Relaxed structures from a DFT study of a regular Zn-O bond near the interface of amorphous HfO2 on amorphous InGaZnO4

They can include metastable forms and reference structures, such as a clean host or a free molecule. Learned potentials proposed many of the starting structures, and made any amorphous part.

A reaction's end (FGa20HHf40In20O160Zn20), relaxed in HSE06:
262
Lattice="11 0 0 0 11 0 0 0 26.3517" pbc="T T T"
O 7.907 1.087 0.07
O 6.056 8.431 0.119
In 1.723 9.335 0.245
O 4.357 5.744 0.444
O 5.205 0.102 0.484
Ga 0.861 4.341 0.722
O 3.431 8.294 0.675
In 9.587 2.123 0.919
O 10.397 5.618 0.88
Zn 5.239 2.038 1.014
O 0.196 7.983 1.131
O 7.675 9.795 1.523
Zn 6.973 7.48 1.58
O 7.192 5.418 1.673
In 4.855 9.567 1.808
In 1.892 1.041 1.909
In 9.708 9.535 1.875
O 0.748 10.3 1.865
O 0.76 2.837 1.987
O 1.841 5.37 1.99
Zn 7.282 0.606 2.063
O 3.65 2.152 2.206
Ga 9.005 5.507 2.208
In 3.631 6.615 2.21
O 8.775 7.44 2.316
O 6.61 2.414 2.401
Ga 0.646 6.771 2.465
O 9.243 3.67 2.623
O 9.264 0.88 2.677
O 5.357 7.746 2.777
O 3.218 10.448 2.811
Zn 2.952 3.785 2.884
Zn 6.203 4.218 2.889
O 1.979 7.83 3.119
O 5.863 10.836 3.39
O 4.515 4.874 3.462
O 10.464 5.924 3.632
Ga 1.656 9.625 3.563
Zn 4.249 0.931 3.701
In 0.104 3.846 3.789
Zn 8.179 2.45 3.853
O 10.287 9.278 3.933
O 1.231 0.603 4.101
O 7.653 5.955 4.536
In 9.102 7.577 4.513
In 10.206 0.349 4.596
O 1.994 3.991 4.576
In 5.788 7.152 4.735
Ga 6.856 10.348 4.824
O 3.677 6.811 4.906
O 7.275 8.615 4.982
O 6.805 3.226 5.073
O 8.19 0.621 5.24
O 10.175 2.625 5.164
O 3.758 1.688 5.401
O 2.103 9.439 5.412
In 3.633 4.818 5.53
Ga 7.254 4.787 5.901
Zn 5.465 2.112 6.047
In 2.04 0.6 6.086
Ga 2.993 7.99 6.084
O 5.987 0.045 6.312
O 5.63 5.588 6.301
O 9.882 7.476 6.466
O 10.989 10.715 6.493
O 4.743 8.409 6.701
Zn 0.368 8.762 6.749
Ga 10.594 3.015 6.917
Ga 7.755 0.908 7.086
O 1.794 7.397 7.317
O 0.054 4.728 7.368
O 8.324 4.824 7.4
Ga 4.897 10.079 7.431
O 0.981 1.912 7.561
O 3.292 4.565 7.552
Ga 9.737 6.043 7.561
O 6.466 2.161 7.733
Zn 5.552 6.923 7.734
O 3.184 10.704 7.706
O 9.176 2.118 7.763
Zn 1.704 5.595 8.044
O 8.499 10.523 8.036
In 10.416 0.345 8.434
O 7.222 7.177 8.664
O 0.609 9.467 8.801
In 7.791 3.402 8.961
O 5.838 10.216 8.974
Zn 1.957 2.311 9.135
In 7.675 9.074 9.208
Ga 2.358 10.02 9.235
Zn 5.44 1.446 9.337
Ga 4.167 4.551 9.259
O 4.532 6.443 9.314
O 10.302 6.585 9.29
O 3.856 2.732 9.511
O 6.094 4.449 10
Ga 10.948 8.239 10.021
O 3.562 8.874 10.012
O 2.392 5.397 10.095
O 1.975 0.495 10.185
O 10.023 0.854 10.373
O 7.07 1.935 10.35
O 9.083 3.9 10.544
In 6.361 6.53 10.543
Ga 3.139 7.106 10.558
O 9.327 8.89 10.554
Ga 9.647 5.628 10.743
Ga 5.016 9.774 10.774
O 4.72 0.551 10.877
O 1.324 2.782 10.939
O 6.516 8.695 11.039
O 1.393 7.84 11.088
In 8.28 0.689 11.406
Zn 0.562 0.554 11.534
In 3.29 1.831 11.518
Ga 1.705 4.419 11.64
O 8.199 6.358 11.586
Zn 6.744 3.298 11.776
O 0.003 5.206 11.909
O 4.533 6.791 11.952
O 3.494 3.927 12.116
In 9.914 3.236 12.47
In 8.626 8.379 12.509
O 0.355 9.938 12.595
O 4.524 9.696 12.787
O 8.065 2.217 12.891
Ga 4.444 5.214 12.915
Ga 1.029 8.292 12.965
O 8.323 10.419 12.966
H 5.099 10.489 12.966
F 5.953 0.717 13.18
O 10.834 1.548 13.172
O 6.16 4.513 13.172
O 2.692 1.03 13.327
O 10.393 7.455 13.375
Zn 5.51 8.135 13.424
O 2.017 6.693 13.47
O 1.186 3.906 13.598
Zn 7.775 5.755 13.711
O 7.242 7.586 13.777
Zn 10.197 10.725 13.897
O 9.415 4.607 13.999
Hf 0.232 5.705 14.152
Zn 3.16 10.328 14.188
Hf 1.434 2.101 14.479
Hf 7.335 1.012 14.651
O 4.241 5.523 14.735
O 1.879 8.863 14.719
O 4.71 8.227 15.244
O 5.653 2.326 15.257
Hf 2.982 7.142 15.294
O 8.914 10.93 15.384
O 0.655 0.317 15.515
Hf 5.664 4.285 15.473
O 8.42 2.414 15.728
O 7.352 5.225 15.671
O 1.646 5.666 15.846
O 6.083 10.868 15.849
O 2.861 2.594 15.883
O 0.101 2.799 15.936
O 10.205 6.029 15.919
O 3.34 10.719 16.09
Hf 9.171 4.287 16.21
Hf 9.971 1.174 16.549
Hf 4.515 1.256 16.602
Hf 1.294 9.764 16.743
Hf 5.797 9.047 16.769
O 7.481 8.081 16.958
O 2.384 7.887 17.14
O 10.793 8.278 17.144
O 5.399 4.385 17.405
Hf 1.748 3.36 17.493
Hf 0.579 6.424 17.451
O 10.87 4.351 17.66
O 10.471 10.629 17.81
O 5.053 7.434 17.907
O 8.294 4.658 17.976
O 5.853 1.517 18.102
Hf 9.029 8.788 18.146
Hf 6.73 6.143 18.197
O 9.335 1.998 18.294
O 3.474 2.312 18.293
O 2.228 10.293 18.381
O 5.086 9.957 18.523
O 2.089 5.165 18.56
O 7.962 10.435 18.587
O 1.036 2.012 18.701
Hf 3.53 8.536 19.036
Hf 5.218 3.253 19.191
O 8.125 7.226 19.222
Hf 9.816 3.787 19.308
O 10.585 6.159 19.327
Hf 9.671 0.436 19.643
Hf 2.554 0.874 19.716
O 1.665 7.797 19.707
Hf 6.312 0.28 19.767
O 5.833 5.349 19.754
O 9.985 9.008 19.97
O 6.835 2.554 20.212
O 4.556 1.302 20.406
Hf 1.372 5.787 20.377
O 8.629 4.798 20.541
O 0.52 0.2 20.633
O 2.995 9.954 20.632
O 9.705 2.215 20.747
O 0.404 4.063 20.741
O 4.259 7.634 20.675
O 4.165 3.858 20.817
O 8.109 0.197 20.938
Hf 9.255 6.696 20.919
Hf 0.789 9.152 21.048
O 2.271 2.026 21.414
O 5.991 9.939 21.456
Hf 4.665 5.753 21.615
Hf 7.533 3.594 21.772
O 0.154 7.048 21.754
Hf 0.373 2.258 21.879
O 7.926 7.842 21.886
O 2.541 5.953 21.987
Hf 4.129 2.357 22.34
O 6.499 5.241 22.316
Hf 4.184 9.248 22.265
Hf 7.904 9.795 22.396
O 2.078 8.708 22.61
O 10.078 9.57 22.581
O 4.043 0.248 22.861
O 6.17 2.463 22.915
O 8.934 5.627 22.865
O 5.083 7.413 23.104
O 8.746 2.887 23.236
O 4.141 4.307 23.23
Hf 1.533 6.981 23.448
O 0.601 0.836 23.462
O 0.413 3.407 23.537
Hf 7.246 6.749 23.579
O 8.518 0.132 24.023
O 7.248 8.793 24.12
O 3.259 2.13 24.318
Hf 9.696 4.427 24.337
Hf 10.405 10.428 24.378
O 3.966 9.29 24.517
O 6.13 0.336 24.592
Hf 7.348 1.996 24.566
O 0.093 6.038 24.587
O 2.949 6.365 24.705
Hf 4.134 0.259 24.883
O 5.885 5.879 24.906
O 0.623 8.648 24.899
Hf 1.202 2.076 25.004
Hf 3.983 4.377 25.191
O 8.496 6.396 25.259
Hf 4.572 7.444 25.326
O 8.21 3.644 25.544
O 5.54 3.113 25.776
Hf 7.285 10.042 25.793
O 10.816 0.804 25.933
O 10.719 3.338 25.939
Hf 10.163 7.291 25.857
O 9.311 9.262 25.892
O 2.24 3.709 26.009
O 2.388 0.386 26.131
Zn 6.818 4.806 26.235

A reaction's end (FGa20HHf40In20O160Zn20), relaxed in HSE06:
262
Lattice="11 0 0 0 11 0 0 0 26.3517" pbc="T T T"
O 7.925 1.065 0.06
O 6.071 8.414 0.1
In 1.732 9.329 0.242
O 5.211 0.089 0.484
O 4.354 5.742 0.456
Ga 0.853 4.338 0.732
O 3.438 8.292 0.683
In 9.588 2.117 0.938
O 10.379 5.602 0.865
Zn 5.246 2.026 1.032
O 0.205 7.973 1.126
O 7.667 9.776 1.516
Zn 6.986 7.483 1.582
O 7.19 5.41 1.695
In 4.852 9.563 1.818
In 1.894 1.028 1.932
In 9.71 9.55 1.869
O 0.757 10.289 1.851
O 0.763 2.828 1.99
O 1.837 5.368 1.984
Zn 7.291 0.59 2.058
O 3.656 2.131 2.206
Ga 9.004 5.495 2.214
In 3.636 6.601 2.239
O 8.793 7.438 2.295
O 6.645 2.402 2.385
Ga 0.648 6.766 2.464
O 9.289 0.822 2.643
O 9.244 3.648 2.633
O 5.369 7.742 2.768
O 3.217 10.426 2.829
Zn 2.944 3.767 2.865
Zn 6.221 4.194 2.93
O 1.983 7.817 3.115
O 4.511 4.849 3.437
O 5.862 10.833 3.365
O 10.463 5.913 3.619
Ga 1.636 9.604 3.563
Zn 4.25 0.915 3.715
In 0.106 3.841 3.797
Zn 8.174 2.437 3.876
O 10.323 9.266 3.917
O 1.238 0.588 4.09
O 7.675 5.965 4.533
In 9.121 7.579 4.5
In 10.207 0.345 4.582
O 1.996 3.99 4.554
In 5.808 7.175 4.729
Ga 6.862 10.363 4.801
O 3.691 6.797 4.877
O 7.304 8.635 4.95
O 6.77 3.255 5.037
O 8.185 0.656 5.198
O 10.181 2.595 5.151
O 3.746 1.694 5.391
O 2.058 9.392 5.416
In 3.657 4.795 5.497
Ga 7.259 4.792 5.892
In 2.034 0.593 6.078
Zn 5.437 2.132 6.078
Ga 3.007 7.965 6.071
O 5.976 0.079 6.253
O 5.639 5.602 6.266
O 9.925 7.456 6.441
O 10.977 10.723 6.46
O 4.763 8.444 6.627
Zn 0.406 8.756 6.689
Ga 10.621 2.97 6.905
Ga 7.742 0.922 7.064
O 0.091 4.694 7.27
O 1.835 7.332 7.311
O 8.324 4.823 7.392
Ga 4.898 10.11 7.395
O 3.32 4.401 7.493
Ga 9.774 5.992 7.496
O 1.005 1.883 7.563
O 6.484 2.179 7.718
Zn 5.572 6.962 7.671
O 3.167 10.679 7.661
O 9.191 2.119 7.761
Zn 1.756 5.503 7.985
O 8.492 10.518 7.969
In 10.404 0.307 8.412
O 7.168 7.255 8.672
O 0.645 9.455 8.721
In 7.79 3.378 8.95
O 5.821 10.365 8.912
Zn 2.051 2.23 9.111
O 4.494 6.38 9.133
Ga 4.227 4.485 9.183
O 10.282 6.458 9.244
In 7.569 9.174 9.209
Ga 2.402 9.976 9.219
Zn 5.487 1.279 9.436
O 3.95 2.66 9.537
Ga 10.911 8.156 9.817
O 6.119 4.455 9.966
O 2.393 5.318 9.994
O 3.636 8.861 9.985
O 2.086 0.46 10.184
O 10.056 0.826 10.349
O 7.111 1.909 10.366
Ga 3.165 7.06 10.391
O 9.323 8.806 10.391
In 6.305 6.581 10.505
O 8.987 3.876 10.653
Ga 9.618 5.603 10.756
O 1.381 2.733 10.916
O 1.367 7.771 10.884
O 6.512 8.788 11.062
O 4.838 0.525 11.152
Ga 4.86 9.705 11.218
In 8.31 0.673 11.446
Zn 0.609 0.64 11.476
In 3.364 1.874 11.538
Ga 1.702 4.406 11.551
O 8.154 6.345 11.577
Zn 6.78 3.376 11.72
O 4.512 6.673 11.702
O 0.015 5.185 11.887
O 3.442 3.969 12.181
In 8.569 8.343 12.376
In 9.83 3.257 12.57
Ga 1.072 8.236 12.697
O 0.95 10.054 12.705
O 8.926 10.299 12.743
Ga 4.437 5.302 12.877
O 4.117 9.263 12.859
O 7.949 2.156 12.96
O 10.856 1.592 13.157
O 6.144 4.538 13.168
O 10.433 7.518 13.231
F 6.409 10.869 13.349
O 2.752 1.216 13.39
O 2.045 6.812 13.448
O 1.15 3.977 13.668
Zn 7.696 5.855 13.718
Zn 2.756 10.313 13.743
O 7.21 7.704 13.772
Zn 5.644 8.703 13.855
Zn 10.41 10.701 13.888
O 9.386 4.702 13.997
Hf 0.276 5.801 14.127
Hf 1.416 2.191 14.492
Hf 7.244 1.08 14.734
O 4.321 5.717 14.7
O 1.82 8.89 14.953
O 5.579 2.385 15.221
O 8.812 0 15.332
Hf 3.03 7.309 15.323
Hf 5.643 4.377 15.446
O 0.578 0.311 15.518
O 4.723 8.514 15.61
O 7.346 5.264 15.674
O 8.388 2.492 15.768
O 1.706 5.798 15.811
H 3.858 9.995 15.841
O 10.26 6.06 15.907
O 2.815 2.607 15.958
O 0.058 2.802 15.974
O 3.303 10.797 15.975
O 6.003 10.974 16.01
Hf 9.185 4.346 16.192
Hf 9.886 1.191 16.524
Hf 4.522 1.352 16.648
Hf 1.204 9.74 16.767
O 7.571 7.872 16.985
Hf 6.059 9.188 17.123
O 10.796 8.259 17.195
O 2.424 7.881 17.254
O 5.379 4.431 17.39
Hf 0.636 6.425 17.45
Hf 1.721 3.333 17.566
O 10.877 4.375 17.685
O 10.319 10.613 17.78
O 8.315 4.663 17.975
O 5.871 1.622 18.124
O 5.194 7.575 18.113
Hf 6.777 6.156 18.202
Hf 9.03 8.705 18.198
O 9.288 1.951 18.324
O 3.457 2.333 18.355
O 7.578 10.132 18.392
O 2.182 10.342 18.368
O 2.093 5.161 18.582
O 4.921 10.123 18.609
O 0.978 1.986 18.758
Hf 3.518 8.572 19.07
Hf 5.225 3.325 19.229
Hf 9.802 3.738 19.302
O 10.592 6.221 19.346
O 8.139 7.202 19.322
Hf 9.829 0.428 19.672
Hf 6.291 0.341 19.784
Hf 2.577 0.862 19.759
O 5.828 5.351 19.766
O 1.667 7.821 19.767
O 10.005 9.164 19.955
O 6.825 2.579 20.267
Hf 1.364 5.808 20.392
O 4.564 1.327 20.452
O 8.627 4.748 20.532
O 0.595 0.22 20.69
O 0.376 4.092 20.747
O 4.246 7.665 20.731
O 2.977 9.969 20.666
O 8.15 0.119 20.764
O 9.749 2.186 20.774
O 4.15 3.888 20.843
Hf 9.263 6.614 20.976
Hf 0.805 9.159 21.106
O 2.285 2.067 21.428
O 6.014 9.986 21.487
Hf 4.653 5.778 21.631
Hf 7.527 3.63 21.828
O 0.143 7.063 21.787
Hf 0.398 2.299 21.915
O 7.982 7.838 21.914
O 2.529 5.957 22.006
O 6.489 5.278 22.323
Hf 4.195 9.259 22.3
Hf 4.133 2.381 22.368
Hf 7.931 9.799 22.361
O 2.097 8.708 22.648
O 10.115 9.596 22.57
O 4.037 0.261 22.879
O 6.172 2.484 22.946
O 8.907 5.57 22.867
O 5.096 7.43 23.137
O 8.755 2.886 23.263
O 4.145 4.326 23.251
O 0.611 0.856 23.477
Hf 1.531 6.981 23.477
O 0.426 3.435 23.567
Hf 7.235 6.768 23.605
O 8.526 0.147 23.977
O 7.268 8.818 24.095
O 3.27 2.148 24.338
Hf 9.694 4.424 24.381
Hf 10.402 10.444 24.386
O 3.974 9.298 24.536
O 6.134 0.342 24.598
Hf 7.355 1.994 24.587
O 0.078 6.043 24.595
O 2.943 6.362 24.723
Hf 4.139 0.268 24.901
O 5.887 5.875 24.924
O 0.618 8.649 24.903
Hf 1.211 2.07 25.032
Hf 3.982 4.372 25.212
O 8.495 6.401 25.251
Hf 4.567 7.437 25.351
O 8.205 3.643 25.576
O 5.539 3.108 25.796
Hf 7.276 10.035 25.789
O 10.818 0.794 25.94
Hf 10.156 7.3 25.868
O 9.308 9.271 25.883
O 10.716 3.319 25.953
O 2.235 3.711 26.023
O 2.391 0.393 26.135
Zn 6.797 4.794 26.267
